Relaxed surfaces of TeHfFe (F-43m)

Miller indices refer to the conventional cell with roughly a = 6.0 Å. A slab's termination, or an adsorbate's site, needn't be the most stable one. Unless it was free, the lattice is the bulk crystal's, which may come from another functional.

A (110) slab (7 Fe, 7 Hf and 7 Te atoms), relaxed in r2SCAN+rVV10:
21
Lattice="4.2412 0 0 0 5.998 0 0 0 27.7236" pbc="T T F"
Te 0 5.968 7.374
Fe 2.121 1.535 7.648
Hf 0 3.006 7.559
Hf 2.121 0.04 9.574
Te 2.121 3.026 9.647
Fe 0 4.454 9.61
Fe 2.121 1.493 11.746
Hf 0 2.989 11.742
Te 0 5.992 11.734
Te 2.121 2.992 13.862
Fe 0 4.49 13.862
Hf 2.121 5.987 13.862
Fe 2.121 1.493 15.977
Hf 0 2.989 15.981
Te 0 5.992 15.989
Hf 2.121 0.04 18.149
Te 2.121 3.026 18.077
Fe 0 4.454 18.113
Fe 2.121 1.535 20.076
Hf 0 3.006 20.165
Te 0 5.968 20.35

A (331) slab (10 Fe, 10 Hf and 10 Te atoms), relaxed in r2SCAN+rVV10 with the first 12 atoms held:
30
Lattice="4.2412 0 0 2.1206 9.2435 0 0 0 28.0723" pbc="T T F"
Hf 4.241 3.892 11.628
Fe 2.121 2.432 11.972
Te 4.241 0.973 12.316
Hf 2.121 7.297 13.004
Fe 4.241 5.838 13.348
Te 2.121 4.378 13.692
Hf 2.121 1.459 14.38
Fe 0 0 14.724
Te 4.241 7.784 15.068
Hf 4.241 4.865 15.756
Fe 2.121 3.405 16.1
Te 4.241 1.946 16.444
Hf 4.241 3.075 7.573
Fe 2.121 1.62 7.981
Te 4.241 0.01 8.062
Hf 2.121 6.343 8.802
Fe 4.241 4.87 9.271
Te 2.121 3.465 9.609
Hf 2.121 0.53 10.186
Fe 2.121 8.232 10.565
Te 4.241 6.84 10.919
Hf 2.121 8.301 17.17
Fe 4.241 6.79 17.488
Te 2.121 5.382 17.779
Hf 2.121 2.467 18.529
Fe 4.241 1.004 18.857
Te 4.241 8.79 19.264
Hf 4.241 5.898 19.827
Fe 2.121 4.421 20.065
Te 4.241 3.011 20.554

A (110) slab (10 Fe, 10 Hf and 10 Te atoms), relaxed in r2SCAN+rVV10 with the first 6 atoms held:
30
Lattice="4.2412 0 0 0 5.998 0 0 0 34.0854" pbc="T T F"
Te 0 0 15.982
Fe 2.121 1.499 15.982
Hf 0 2.999 15.982
Hf 2.121 0 18.103
Te 2.121 2.999 18.103
Fe 0 4.498 18.103
Te 0 5.974 7.374
Fe 2.121 1.541 7.648
Hf 0 3.012 7.56
Hf 2.121 0.046 9.574
Te 2.121 3.032 9.647
Fe 0 4.46 9.611
Te 0 0 11.733
Fe 2.121 1.499 11.746
Hf 0 2.994 11.743
Te 2.121 2.998 13.865
Fe 0 4.497 13.862
Hf 2.121 5.995 13.86
Fe 2.121 1.498 20.223
Hf 0 2.996 20.225
Te 0 5.997 20.221
Fe 0 4.498 22.339
Hf 2.121 5.993 22.342
Te 2.121 2.999 22.352
Te 0 0.033 24.438
Fe 2.121 1.461 24.475
Hf 0 3.045 24.512
Fe 0 4.54 26.437
Hf 2.121 0.013 26.526
Te 2.121 2.975 26.712
